Relaxed point defects in InSeSb (C2/m)

Each is one defect in a periodic cell, named by the atoms that it adds and removes. Nearby atoms may have rearranged, and its site needn't be the most stable one. Unless it was free, the lattice is the bulk crystal's, which may come from another functional.

One In vacancy (In15Sb16Se16, charge -1), relaxed in r2SCAN+rVV10:
47
Lattice="3.5329 -8.1415 -7.0879 3.5329 8.1415 -7.0879 9.0314 0 7.8508" pbc="T T T"
Sb 7.488 -2.013 -10.727
Sb 7.485 2.01 -10.726
Sb 9.379 -0.004 -10.204
Se 5.102 -0.009 -8.033
Se 5.267 -4.106 -7.79
Se 5.268 4.104 -7.788
Se 11.568 -2.045 -7.58
Se 11.557 2.037 -7.569
In 8.006 -4.005 -7.549
In 8.004 4.014 -7.541
In 5.552 -1.871 -6.269
In 5.562 1.858 -6.277
In 5.434 -6.12 -6.09
In 5.432 6.119 -6.095
Se 8.159 -2.003 -5.951
Se 8.164 2.001 -5.952
In 11.522 -0.008 -5.878
Se 14.275 0.001 -5.513
Sb 4.019 -2.006 -3.883
Sb 4.027 1.996 -3.892
Sb 10.207 -4.06 -3.424
Sb 10.225 -0.005 -3.404
Sb 10.211 4.079 -3.41
Sb 5.82 -4.03 -2.934
Sb 5.87 -0.005 -2.933
Sb 5.825 4.022 -2.943
Sb 12.081 2.044 -2.554
Sb 12.088 -2.049 -2.544
Se 1.711 0.004 -0.723
In 4.441 0.004 -0.546
Se 8.033 -2.043 -0.435
Se 8.033 2.036 -0.437
In 10.719 -6.105 -0.136
In 10.76 -2.016 -0.089
In 10.761 2.012 -0.096
In 10.728 6.108 -0.133
Se 4.573 -1.994 1.206
Se 4.577 2.005 1.201
In 8.084 -4.09 1.266
In 8.06 -0.002 1.275
In 8.091 4.085 1.259
Se 10.787 -4.083 1.599
Se 10.736 0 1.635
Se 10.792 4.077 1.593
Sb 6.71 0.004 3.716
Sb 8.581 -2.045 4.535
Sb 8.573 2.057 4.531

One In vacancy (In15Sb16Se16, charge -3), relaxed in r2SCAN+rVV10:
47
Lattice="3.5329 -8.1415 -7.0879 3.5329 8.1415 -7.0879 9.0314 0 7.8508" pbc="T T T"
Sb 7.619 -1.947 -10.764
Sb 7.623 1.931 -10.746
Sb 9.567 -0.018 -10.144
Se 5.367 -3.987 -7.959
Se 5.063 -0.008 -7.955
Se 5.369 3.979 -7.997
In 8.058 -3.974 -7.565
Se 11.565 -2.075 -7.574
Se 11.548 2.066 -7.559
In 8.058 3.993 -7.56
In 5.587 -1.9 -6.258
In 5.573 1.907 -6.277
In 5.326 -6.016 -6.172
In 5.304 6.013 -6.206
Se 8.18 -2.018 -5.862
In 11.405 -0.01 -5.915
Se 8.153 2.065 -5.826
Se 14.183 0.001 -5.476
Sb 4.074 -2.071 -3.862
Sb 4.063 2.058 -3.872
Sb 10.186 -4.082 -3.423
Sb 10.157 0.001 -3.412
Sb 10.196 4.085 -3.405
Sb 5.889 -4.084 -2.922
Sb 5.827 -0.001 -2.895
Sb 5.883 4.066 -2.934
Sb 12.05 -2.03 -2.569
Sb 12.061 2.021 -2.568
Se 1.679 0.014 -0.772
In 4.357 0.009 -0.514
Se 8.036 -2.026 -0.414
Se 8.045 2.009 -0.435
In 10.706 -6.12 -0.096
In 10.771 -1.996 -0.083
In 10.779 1.989 -0.085
In 10.72 6.114 -0.092
Se 4.502 -2.028 1.168
Se 4.522 2.046 1.17
In 8.084 -4.072 1.281
In 8.031 0.001 1.305
In 8.081 4.059 1.261
Se 10.796 -4.064 1.602
Se 10.792 4.054 1.603
Se 10.715 -0.004 1.67
Sb 6.673 -0.002 3.742
Sb 8.571 -2.043 4.569
Sb 8.557 2.048 4.567

One In vacancy (In15Sb16Se16, charge -2, atomic moments summing to 0.5 μB), loosely relaxed in r2SCAN+rVV10:
47
Lattice="3.5329 -8.1415 -7.0879 3.5329 8.1415 -7.0879 9.0314 0 7.8508" pbc="T T T"
Sb 7.536 -2.02 -10.807
Sb 7.533 2.017 -10.797
Sb 9.371 -0.002 -9.973
Se 5.087 -0.001 -8.008
Se 5.297 -4.063 -7.879
Se 5.3 4.064 -7.886
In 8.02 -3.995 -7.58
In 8.02 4 -7.574
Se 11.564 -2.072 -7.55
Se 11.554 2.059 -7.541
In 5.574 -1.878 -6.28
In 5.568 1.878 -6.285
In 5.382 -6.069 -6.151
In 5.382 6.074 -6.161
Se 8.167 -2.005 -5.958
In 11.446 -0.009 -5.887
Se 8.158 2.023 -5.934
Se 14.227 -0.001 -5.483
Sb 4.056 -2.035 -3.888
Sb 4.049 2.03 -3.894
Sb 10.208 -4.072 -3.401
Sb 10.193 0 -3.392
Sb 10.211 4.082 -3.39
Sb 5.859 -4.05 -2.931
Sb 5.854 0.001 -2.934
Sb 5.854 4.041 -2.938
Sb 12.086 -2.031 -2.55
Sb 12.085 2.032 -2.553
Se 1.714 0.005 -0.771
In 4.415 0.004 -0.549
Se 8.042 -2.032 -0.417
Se 8.045 2.019 -0.42
In 10.708 -6.121 -0.106
In 10.774 -2.014 -0.088
In 10.778 2.002 -0.09
In 10.715 6.115 -0.103
Se 4.545 -2.012 1.168
Se 4.546 2.02 1.168
In 8.084 -4.068 1.289
In 8.064 -0.005 1.3
In 8.09 4.058 1.282
Se 10.792 -4.076 1.602
Se 10.743 -0.005 1.644
Se 10.798 4.066 1.599
Sb 6.699 -0.003 3.733
Sb 8.582 -2.042 4.571
Sb 8.571 2.046 4.564

One Sb vacancy (In16Sb15Se16, charge +1), relaxed in r2SCAN+rVV10:
47
Lattice="3.5329 -8.1415 -7.0879 3.5329 8.1415 -7.0879 9.0314 0 7.8508" pbc="T T T"
Sb 7.467 -1.991 -10.789
Sb 7.557 2.01 -10.714
In 7.725 0.015 -8.433
Se 5.035 -0.016 -8.07
Se 5.235 -4.175 -7.802
Se 5.281 4.167 -7.846
In 7.936 -4.149 -7.663
In 7.983 4.14 -7.621
Se 11.595 -2.037 -7.48
Se 11.578 2.016 -7.482
Se 8.15 -1.824 -6.411
Se 8.12 1.815 -6.355
In 5.476 -1.967 -6.308
In 5.448 1.967 -6.337
In 5.441 -6.187 -6.067
In 5.409 6.177 -6.116
In 11.606 -0.012 -5.753
Se 14.331 -0.002 -5.434
Sb 4.068 -2.043 -3.895
Sb 4.001 1.971 -3.949
Sb 10.209 -4.044 -3.336
Sb 10.264 -0.013 -3.297
Sb 10.198 4.046 -3.346
Sb 5.891 0.006 -2.958
Sb 5.762 4.071 -2.995
Sb 5.895 -4.085 -2.918
Sb 12.107 -2.074 -2.452
Sb 12.097 2.065 -2.473
Se 1.768 0.016 -0.784
In 4.479 0.003 -0.543
Se 8.064 -2.046 -0.346
Se 8.061 2.052 -0.32
In 10.737 -6.121 -0.062
In 10.753 6.129 -0.079
In 10.756 -2.07 0.004
In 10.758 2.047 -0.016
Se 4.557 -2.011 1.229
Se 4.598 2.037 1.203
In 8.094 -4.11 1.344
In 8.09 -0.007 1.37
In 8.123 4.111 1.365
Se 10.81 -4.124 1.711
Se 10.806 0.001 1.692
Se 10.859 4.123 1.691
Sb 6.674 0.001 3.767
Sb 8.548 -2.049 4.556
Sb 8.545 2.044 4.582

One Sb vacancy (In16Sb15Se16, charge -1), relaxed in r2SCAN+rVV10:
47
Lattice="3.5329 -8.1415 -7.0879 3.5329 8.1415 -7.0879 9.0314 0 7.8508" pbc="T T T"
Sb 7.399 -2.194 -10.647
Sb 7.407 2.226 -10.621
In 7.747 -0.003 -8.712
Se 5.049 -0.011 -8.019
Se 5.25 -4.19 -7.69
Se 5.285 4.199 -7.691
Se 11.597 -2.038 -7.589
Se 11.591 2.014 -7.577
In 7.952 -4.132 -7.544
In 7.985 4.13 -7.523
Se 8.137 -1.78 -6.371
Se 8.138 1.767 -6.357
In 5.485 1.938 -6.251
In 5.487 -1.941 -6.234
In 5.377 -6.171 -5.862
In 11.603 -0.016 -5.863
In 5.402 6.18 -5.868
Se 14.328 -0.007 -5.509
Sb 4.088 -1.997 -3.792
Sb 4.04 1.981 -3.833
Sb 10.239 -4.056 -3.428
Sb 10.268 -0.014 -3.409
Sb 10.236 4.05 -3.428
Sb 5.832 4.006 -2.865
Sb 5.887 -4.023 -2.834
Sb 5.878 0.026 -2.842
Sb 12.133 -2.063 -2.553
Sb 12.122 2.043 -2.564
Se 1.744 0.007 -0.588
Se 8.04 -2.038 -0.438
In 4.438 0.021 -0.427
Se 8.038 2.023 -0.437
In 10.754 -6.111 -0.13
In 10.749 -2.043 -0.128
In 10.748 2.023 -0.132
In 10.76 6.098 -0.131
In 8.102 -4.105 1.243
In 8.099 4.088 1.24
Se 4.584 -2.007 1.328
In 8.096 -0.008 1.282
Se 4.566 2.039 1.339
Se 10.791 -4.075 1.587
Se 10.783 -0.009 1.593
Se 10.797 4.058 1.578
Sb 6.728 -0.002 3.712
Sb 8.594 -2.061 4.521
Sb 8.592 2.053 4.525

One Sb vacancy (In16Sb15Se16, charge -3), loosely relaxed in r2SCAN+rVV10:
47
Lattice="3.5329 -8.1415 -7.0879 3.5329 8.1415 -7.0879 9.0314 0 7.8508" pbc="T T T"
Sb 7.399 -2.009 -10.713
Sb 7.392 2.018 -10.71
In 8.525 0.001 -8.582
Se 5.325 0.013 -7.962
Se 5.254 -4.115 -7.753
Se 5.267 4.141 -7.739
Se 11.595 2.061 -7.614
In 7.958 -4.053 -7.515
In 7.969 4.087 -7.508
In 5.524 -1.922 -6.194
In 5.535 1.943 -6.193
In 5.324 -6.143 -5.957
In 11.461 -0.023 -5.975
In 5.348 6.17 -5.944
Se 8.127 -2.071 -5.839
Se 8.133 2.133 -5.795
Se 14.217 -0.033 -5.53
Sb 4.01 -2.01 -3.815
Sb 4.011 2.026 -3.823
Sb 10.193 -0.025 -3.475
Sb 10.248 -4.09 -3.428
Sb 10.206 4.084 -3.449
Sb 5.74 -4.094 -2.892
Sb 5.821 0.01 -2.886
Sb 5.748 4.096 -2.889
Sb 12.113 -2.025 -2.598
Sb 12.074 2.016 -2.621
Se 1.692 0.009 -0.691
Se 8.04 -2.034 -0.464
In 4.38 0.023 -0.501
Se 8.002 1.992 -0.455
Se 8.049 6.042 -0.543
In 10.764 -2.051 -0.151
In 10.729 2.006 -0.178
In 10.749 -6.116 -0.115
In 10.744 6.067 -0.137
In 8.091 -4.082 1.235
In 8.083 4.049 1.227
Se 4.55 -1.958 1.254
In 8.099 -0.025 1.272
Se 4.526 2 1.26
Se 10.788 -4.064 1.588
Se 10.794 -0.009 1.557
Se 10.782 4.015 1.559
Sb 6.776 -0.004 3.724
Sb 8.624 -2.087 4.546
Sb 8.634 2.055 4.563

One Sb vacancy (In16Sb15Se16, charge -2, atomic moments summing to 0.5 μB), loosely relaxed in r2SCAN+rVV10:
47
Lattice="3.5329 -8.1415 -7.0879 3.5329 8.1415 -7.0879 9.0314 0 7.8508" pbc="T T T"
Sb 7.361 -2.154 -10.69
Sb 7.377 2.187 -10.659
In 8.062 -0.007 -8.667
Se 5.211 0.006 -7.986
Se 5.267 -4.147 -7.712
Se 5.291 4.177 -7.714
Se 11.576 -2.065 -7.615
Se 11.575 2.013 -7.608
In 7.97 -4.097 -7.516
In 7.99 4.133 -7.491
In 5.518 -1.93 -6.2
In 5.526 1.952 -6.211
Se 8.154 -1.905 -6.108
Se 8.157 1.953 -6.065
In 5.355 -6.143 -5.888
In 11.545 -0.028 -5.911
In 5.366 6.176 -5.896
Se 14.278 -0.025 -5.526
Sb 4.055 -2.001 -3.792
Sb 4.029 2.01 -3.824
Sb 10.222 4.058 -3.453
Sb 10.255 -4.077 -3.434
Sb 10.23 -0.027 -3.444
Sb 5.795 4.045 -2.87
Sb 5.828 -4.033 -2.84
Sb 5.846 0.025 -2.849
Sb 12.13 -2.044 -2.58
Sb 12.1 2.024 -2.602
Se 1.709 0.02 -0.613
Se 8.042 -2.039 -0.462
Se 8.025 1.998 -0.461
In 4.402 0.032 -0.448
In 10.744 2.008 -0.163
In 10.736 -6.13 -0.144
In 10.758 -2.055 -0.148
In 10.74 6.08 -0.146
In 8.087 -4.106 1.218
In 8.087 4.06 1.218
Se 4.559 -1.964 1.319
In 8.104 -0.021 1.268
Se 4.549 2.024 1.324
Se 10.78 -4.087 1.564
Se 10.795 -0.017 1.566
Se 10.787 4.035 1.553
Sb 6.752 -0.006 3.707
Sb 8.603 -2.08 4.525
Sb 8.619 2.046 4.537

One Se vacancy (In16Sb16Se15, charge +2), relaxed in r2SCAN+rVV10:
47
Lattice="3.5329 -8.1415 -7.0879 3.5329 8.1415 -7.0879 9.0314 0 7.8508" pbc="T T T"
Sb 7.428 -2.034 -10.914
Sb 7.43 2.044 -10.909
Sb 9.374 0.002 -10.236
Se 5.271 -4.03 -7.932
Se 5.277 4.05 -7.934
In 7.985 -4.09 -7.655
In 8.619 0.016 -7.579
In 7.993 4.11 -7.644
Se 11.527 -2.001 -7.503
Se 11.519 1.995 -7.503
In 5.313 6.16 -6.251
In 5.313 -6.139 -6.247
In 5.385 -2.334 -5.967
Se 8.029 -1.989 -5.973
Se 8.023 2.01 -5.961
In 5.378 2.353 -5.972
In 11.721 -0.003 -5.724
Se 14.39 0.003 -5.51
Sb 3.905 -1.947 -3.68
Sb 3.903 1.952 -3.688
Sb 10.232 -4.053 -3.396
Sb 10.229 0.005 -3.373
Sb 10.25 4.054 -3.376
Sb 5.819 -4.095 -2.996
Sb 5.815 4.1 -3.003
Sb 5.887 0.005 -2.878
Sb 12.111 -2.024 -2.554
Sb 12.125 2.015 -2.544
Se 1.792 0.011 -0.91
Se 8.028 -2.053 -0.458
In 4.494 0.012 -0.455
Se 8.03 2.036 -0.46
In 10.719 -6.104 -0.146
In 10.728 -2.055 -0.136
In 10.727 2.047 -0.133
In 10.722 6.104 -0.142
Se 4.485 -2.059 1.208
Se 4.488 2.085 1.206
In 8.089 -4.071 1.278
In 8.137 -0.007 1.253
In 8.089 4.06 1.27
Se 10.792 -4.084 1.588
Se 10.854 -0.005 1.565
Se 10.791 4.081 1.587
Sb 6.717 -0.002 3.661
Sb 8.576 -2.035 4.525
Sb 8.562 2.044 4.514

One Se vacancy (In16Sb16Se15, charge -2), loosely relaxed in r2SCAN+rVV10:
47
Lattice="3.5329 -8.1415 -7.0879 3.5329 8.1415 -7.0879 9.0314 0 7.8508" pbc="T T T"
Sb 7.473 -2.08 -10.859
Sb 7.487 2.113 -10.873
Sb 9.145 0.005 -9.807
Se 5.273 4.321 -8.032
Se 5.372 -3.988 -7.872
Se 11.54 1.991 -7.554
In 7.881 4.06 -7.62
In 8.088 -3.974 -7.501
In 7.517 -0.106 -7.484
In 4.905 1.916 -6.47
In 5.45 -1.717 -6.362
In 5.428 -6.014 -6.172
In 5.379 6.147 -6.168
In 11.591 -0.077 -5.863
Se 7.723 2.041 -5.925
Se 8.244 -2.067 -5.693
Se 14.314 -0.024 -5.514
Sb 4.073 -2.013 -3.87
Sb 3.966 2.091 -3.666
Sb 10.343 -4.082 -3.436
Sb 10.235 0.036 -3.428
Sb 10.222 4.056 -3.43
Sb 5.858 0.055 -2.953
Sb 5.864 -4.053 -2.899
Sb 5.853 4.084 -2.897
Sb 12.139 2.047 -2.652
Sb 12.121 -1.972 -2.534
Se 1.752 0.071 -0.77
In 4.454 0.006 -0.556
Se 8.031 -2.056 -0.473
Se 8.329 1.991 -0.476
Se 8.116 6.036 -0.486
In 10.711 -6.151 -0.153
In 10.725 -2.056 -0.105
In 10.813 6.076 -0.146
In 11.271 1.89 0.049
In 8.072 -4.103 1.236
Se 4.549 -2.029 1.196
In 8.097 0.011 1.226
Se 4.593 2.023 1.197
In 8.231 3.991 1.225
Se 10.781 -4.124 1.555
Se 10.895 4.084 1.612
Se 10.734 -0.163 1.741
Sb 6.702 0.024 3.654
Sb 8.568 -2.033 4.461
Sb 8.634 1.999 4.554

One Se vacancy (In16Sb16Se15, charge -4), relaxed in r2SCAN+rVV10:
47
Lattice="3.5329 -8.1415 -7.0879 3.5329 8.1415 -7.0879 9.0314 0 7.8508" pbc="T T T"
Sb 7.574 -2.098 -10.784
Sb 7.501 2.015 -10.848
Sb 9.222 -0.002 -9.713
Se 5.204 4.248 -7.99
Se 5.416 -4.055 -7.837
In 7.853 3.97 -7.714
Se 11.64 -2.016 -7.581
Se 11.584 2.107 -7.559
In 7.523 -0.363 -7.388
In 8.052 -3.983 -7.334
In 4.918 -1.451 -6.81
In 4.878 1.863 -6.436
In 5.38 -6.101 -6.189
In 5.43 6.073 -6.128
Se 7.679 1.957 -6.011
In 11.595 0.019 -5.856
Se 8.41 -2.129 -5.537
Se 14.31 0.012 -5.504
Sb 4.058 -1.965 -4.005
Sb 10.193 -4.128 -3.592
Sb 4 2.143 -3.613
Sb 10.192 0.072 -3.457
Sb 10.31 4.022 -3.45
Sb 5.814 -4.02 -3.006
Sb 5.858 0.021 -3.016
Sb 11.988 -2.07 -2.781
Sb 5.895 4.064 -2.726
Sb 12.152 1.979 -2.551
Se 1.752 -0.032 -0.776
In 4.465 -0.048 -0.608
Se 8.281 1.961 -0.571
Se 8.364 -1.995 -0.444
In 10.771 -6.082 -0.149
In 10.786 6.134 -0.142
In 11.285 -1.874 0.088
In 11.126 1.896 0.108
Se 4.602 -2.124 1.119
In 8.142 3.995 1.13
In 8.242 -4.003 1.246
In 8.058 0.024 1.216
Se 4.532 1.901 1.226
Se 10.884 -4.138 1.643
Se 10.814 4.131 1.584
Se 10.553 0.144 2.038
Sb 6.652 0.025 3.654
Sb 8.556 -1.991 4.476
Sb 8.583 2.033 4.49

One Se vacancy (In16Sb16Se15, charge +1, atomic moments summing to 0.5 μB), relaxed in r2SCAN+rVV10:
47
Lattice="3.5329 -8.1415 -7.0879 3.5329 8.1415 -7.0879 9.0314 0 7.8508" pbc="T T T"
Sb 7.444 -2.019 -10.923
Sb 7.447 2.049 -10.921
Sb 9.399 0.011 -10.302
Se 5.261 -4.045 -7.954
Se 5.279 4.028 -7.981
In 7.987 -4.044 -7.611
Se 11.591 -2.044 -7.553
In 8.003 4.09 -7.609
In 8.873 0.039 -7.501
Se 11.57 2.033 -7.536
In 5.322 -6.142 -6.253
In 5.303 6.135 -6.272
In 5.378 2.39 -5.957
In 5.382 -2.447 -5.896
Se 7.956 -1.985 -5.923
Se 7.967 2.055 -5.884
In 11.663 -0.014 -5.792
Se 14.351 0.001 -5.519
Sb 3.86 -1.946 -3.659
Sb 3.883 1.978 -3.68
Sb 10.23 -4.06 -3.405
Sb 10.219 -0.001 -3.396
Sb 10.248 4.061 -3.379
Sb 5.804 -4.071 -2.992
Sb 5.797 4.104 -2.984
Sb 5.852 0.009 -2.902
Sb 12.104 -2.024 -2.559
Sb 12.112 2.006 -2.555
Se 1.793 0.006 -0.914
Se 8.014 -2.043 -0.461
In 4.497 0.018 -0.453
Se 8.028 2.027 -0.467
In 10.751 -6.094 -0.143
In 10.716 -2.055 -0.142
In 10.728 2.045 -0.134
In 10.759 6.086 -0.132
Se 4.466 -2.042 1.217
Se 4.484 2.08 1.213
In 8.081 -4.064 1.269
In 8.118 -0.005 1.257
In 8.082 4.056 1.254
Se 10.785 -4.072 1.589
Se 10.831 -0.008 1.559
Se 10.783 4.065 1.599
Sb 6.713 -0.008 3.678
Sb 8.59 -2.039 4.52
Sb 8.573 2.042 4.503

One Se vacancy (In16Sb16Se15, charge -1, atomic moments summing to 0.5 μB), relaxed in r2SCAN+rVV10:
47
Lattice="3.5329 -8.1415 -7.0879 3.5329 8.1415 -7.0879 9.0314 0 7.8508" pbc="T T T"
Sb 7.429 -2.067 -10.91
Sb 7.445 2.124 -10.902
Sb 9.122 0.015 -9.878
Se 5.259 4.155 -7.96
Se 5.337 -3.927 -7.867
In 8.036 -3.977 -7.559
Se 11.628 -2.075 -7.565
Se 11.568 2.001 -7.55
In 7.916 4.052 -7.616
In 7.612 -0.053 -7.48
In 5.148 1.818 -6.396
In 5.49 -1.666 -6.322
In 5.381 -6.003 -6.202
In 5.362 6.131 -6.207
Se 7.946 2.059 -5.877
Se 8.271 -2.063 -5.752
In 11.599 -0.049 -5.85
Se 14.325 -0.025 -5.502
Sb 4.075 -1.981 -3.862
Sb 3.981 2.065 -3.725
Sb 10.297 -4.101 -3.404
Sb 10.252 0.009 -3.405
Sb 10.308 4.031 -3.368
Sb 5.825 4.115 -2.952
Sb 5.839 -4.059 -2.928
Sb 5.875 0.058 -2.911
Sb 12.134 -2.022 -2.561
Sb 12.185 1.977 -2.542
Se 1.757 0.066 -0.807
In 4.45 0.034 -0.52
Se 8.118 2.003 -0.451
Se 8.051 -2.077 -0.446
In 10.732 -6.15 -0.143
In 10.755 -2.081 -0.136
In 10.847 1.98 -0.09
In 10.785 6.082 -0.131
Se 4.527 -2.026 1.184
Se 4.546 2.067 1.199
In 8.104 -4.119 1.265
In 8.125 -0.03 1.261
In 8.143 4.043 1.251
Se 10.809 -4.109 1.569
Se 10.826 -0.069 1.607
Se 10.844 4.04 1.585
Sb 6.742 -0.019 3.687
Sb 8.637 -2.043 4.53
Sb 8.632 2.008 4.553

One Se vacancy (In16Sb16Se15, charge -3, atomic moments summing to 0.5 μB), loosely relaxed in r2SCAN+rVV10:
47
Lattice="3.5329 -8.1415 -7.0879 3.5329 8.1415 -7.0879 9.0314 0 7.8508" pbc="T T T"
Sb 7.475 2.053 -10.87
Sb 7.543 -2.106 -10.821
Sb 9.165 0.006 -9.75
Se 5.236 4.269 -8.017
Se 5.391 -4.096 -7.897
In 7.87 3.985 -7.68
Se 11.632 -2.034 -7.573
Se 11.587 2.068 -7.561
In 8.051 -3.987 -7.405
In 7.494 -0.253 -7.435
In 5.024 -1.606 -6.689
In 4.873 1.89 -6.451
In 5.399 -6.094 -6.182
In 5.427 6.081 -6.145
Se 7.699 1.979 -5.968
In 11.613 0.002 -5.858
Se 8.226 -2.093 -5.62
Se 14.329 0.001 -5.519
Sb 4.015 -2 -3.941
Sb 3.984 2.134 -3.625
Sb 10.273 -4.073 -3.476
Sb 10.284 4.047 -3.46
Sb 10.237 0.05 -3.432
Sb 5.815 -4.032 -2.981
Sb 5.834 0.014 -3.018
Sb 5.89 4.069 -2.783
Sb 12.104 -2.007 -2.671
Sb 12.156 2.025 -2.584
Se 1.749 -0.014 -0.774
In 4.455 -0.033 -0.6
Se 8.342 -2.016 -0.474
Se 8.287 1.993 -0.504
In 10.768 -6.098 -0.15
In 10.793 6.111 -0.15
In 11.171 -1.921 0.106
In 11.14 1.918 0.079
Se 4.602 -2.099 1.134
In 8.197 -4.025 1.229
In 8.079 0.002 1.215
Se 4.56 1.942 1.212
In 8.158 4.027 1.188
Se 10.857 -4.153 1.645
Se 10.834 4.125 1.602
Se 10.629 0.055 1.955
Sb 6.665 0.021 3.641
Sb 8.564 -1.999 4.469
Sb 8.599 2.015 4.504

One interstitial In atom (In17Sb16Se16, charge +1), relaxed in r2SCAN+rVV10:
49
Lattice="3.5329 -8.1415 -7.0879 3.5329 8.1415 -7.0879 9.0314 0 7.8508" pbc="T T T"
Sb 7.383 -1.962 -11.019
Sb 7.547 2.085 -10.92
Sb 9.38 -0.031 -10.192
Se 5.293 -4.08 -8.019
Se 5.288 0.003 -8.044
Se 5.28 4.107 -8.047
In 7.991 -0.067 -7.797
In 7.981 4.189 -7.773
In 7.981 -4.069 -7.681
Se 11.576 -1.985 -7.479
Se 11.554 2.089 -7.509
In 5.37 2.053 -6.351
In 5.353 -6.085 -6.272
In 5.368 -2.026 -6.328
In 5.313 6.132 -6.32
Se 8.083 2.048 -6.169
Se 8.057 -2.012 -5.995
In 11.63 0.073 -5.792
Se 14.317 0.093 -5.444
Sb 3.934 -2.115 -3.939
Sb 3.935 2.055 -3.938
Sb 10.246 -3.963 -3.28
Sb 10.361 -0.016 -3.313
Sb 10.381 4.187 -3.327
In 8.051 2.093 -3.172
Sb 5.716 4.17 -3.071
Sb 5.916 -4.024 -3.045
Sb 5.725 -0.028 -3.042
Sb 12.237 -2.021 -2.458
Sb 12.158 2.088 -2.446
Se 1.745 0.048 -0.924
In 4.435 0.025 -0.569
Se 8.076 -1.974 -0.423
Se 8.014 2.101 -0.201
In 10.734 -6.049 -0.11
In 10.782 -1.981 -0.066
In 10.735 2.085 -0.024
In 10.728 6.18 -0.043
Se 4.484 -2.02 1.132
Se 4.535 2.062 1.129
In 8.121 -4.016 1.279
In 8.116 -0.043 1.396
In 8.109 4.218 1.419
Se 10.811 -4.036 1.626
Se 10.817 0.034 1.674
Se 10.811 4.14 1.663
Sb 6.649 0.022 3.756
Sb 8.542 2.064 4.538
Sb 8.641 -1.872 4.662

One interstitial In atom (In17Sb16Se16, charge +3), relaxed in r2SCAN+rVV10:
49
Lattice="3.5329 -8.1415 -7.0879 3.5329 8.1415 -7.0879 9.0314 0 7.8508" pbc="T T T"
Sb 7.53 -1.961 -10.921
Sb 7.471 2.012 -10.889
Sb 9.423 0.033 -10.063
Se 5.282 -4.103 -7.983
Se 5.261 -0.057 -8.017
Se 5.256 4.102 -7.994
In 7.959 -0.111 -7.704
In 7.954 4.16 -7.695
In 7.951 -4.135 -7.553
Se 11.57 2.04 -7.622
Se 11.515 -2.012 -7.527
In 5.279 2.014 -6.35
In 5.352 -2.07 -6.282
In 5.354 6.116 -6.261
In 5.278 -6.124 -6.249
Se 7.988 2.022 -6.021
Se 8.052 -2.052 -5.917
In 11.626 0.067 -5.887
Se 14.298 0.036 -5.469
Sb 3.76 2.008 -3.973
Sb 4.006 -2.098 -3.846
Sb 10.124 -4.103 -3.395
Sb 10.438 0.135 -3.361
Sb 10.459 3.953 -3.374
In 8.055 2.087 -3.206
Sb 5.861 -4.122 -2.984
Sb 5.649 0.112 -2.984
Sb 5.608 3.946 -2.994
Sb 12.032 -2.126 -2.54
Sb 12.313 2.041 -2.35
Se 1.739 -0.006 -0.895
Se 7.978 -2.05 -0.462
In 4.413 0.037 -0.474
Se 8.041 2.044 -0.35
In 10.764 -6.097 -0.13
In 10.685 -2.047 -0.108
In 10.677 6.138 -0.069
In 10.741 2.051 -0.002
In 8.119 -4.116 1.185
Se 4.526 -2.035 1.177
In 8.062 -0.1 1.32
Se 4.468 2.022 1.255
In 8.058 4.171 1.332
Se 10.788 -4.072 1.605
Se 10.754 -0.043 1.631
Se 10.753 4.123 1.658
Sb 6.62 0.043 3.7
Sb 8.551 2.056 4.501
Sb 8.5 -1.938 4.587

One interstitial In atom (In17Sb16Se16, charge -1), relaxed in r2SCAN+rVV10:
49
Lattice="3.5329 -8.1415 -7.0879 3.5329 8.1415 -7.0879 9.0314 0 7.8508" pbc="T T T"
Sb 7.397 -2.062 -10.817
Sb 7.429 2.09 -10.799
Sb 9.266 -0.002 -10.012
Se 5.321 -4.118 -7.903
Se 5.214 0.006 -7.858
Se 5.321 4.101 -7.888
Se 11.593 -1.977 -7.597
In 7.937 0.004 -7.564
Se 11.641 1.988 -7.602
In 8.017 -4.068 -7.455
In 8.041 4.077 -7.49
In 5.304 -2.068 -6.192
In 5.351 2.062 -6.172
In 5.387 -6.046 -6.069
In 5.393 6.036 -6.067
In 11.697 0.011 -5.853
Se 7.992 -1.972 -5.815
Se 8.038 1.994 -5.825
Se 7.999 -5.923 -5.588
Se 14.42 0.009 -5.567
Se 8.007 5.911 -5.6
Sb 4.071 -2.093 -3.696
Sb 4.083 2.104 -3.7
Sb 10.185 -3.97 -3.487
In 1.766 0.016 -3.54
Sb 10.235 3.949 -3.529
Sb 10.369 0.019 -3.403
Sb 5.888 0 -2.96
Sb 5.908 -4.148 -2.842
Sb 5.866 4.208 -2.803
Sb 12.204 -2.074 -2.62
Sb 12.237 2.078 -2.601
Se 8.105 -2.2 -0.739
Se 8.096 2.243 -0.725
Se 2.07 -0.002 -0.572
In 10.719 -2.075 -0.259
In 10.71 2.119 -0.262
In 4.949 -0.006 -0.152
In 10.748 6.094 -0.164
In 10.796 -6.059 -0.143
In 7.622 0.019 0.908
In 8.088 -4.056 1.126
In 8.055 4.084 1.16
Se 10.502 0.019 1.334
Se 10.783 -4.009 1.57
Se 10.775 4.058 1.555
Sb 6.675 0.011 3.706
Sb 8.486 2.11 4.445
Sb 8.486 -2.089 4.453
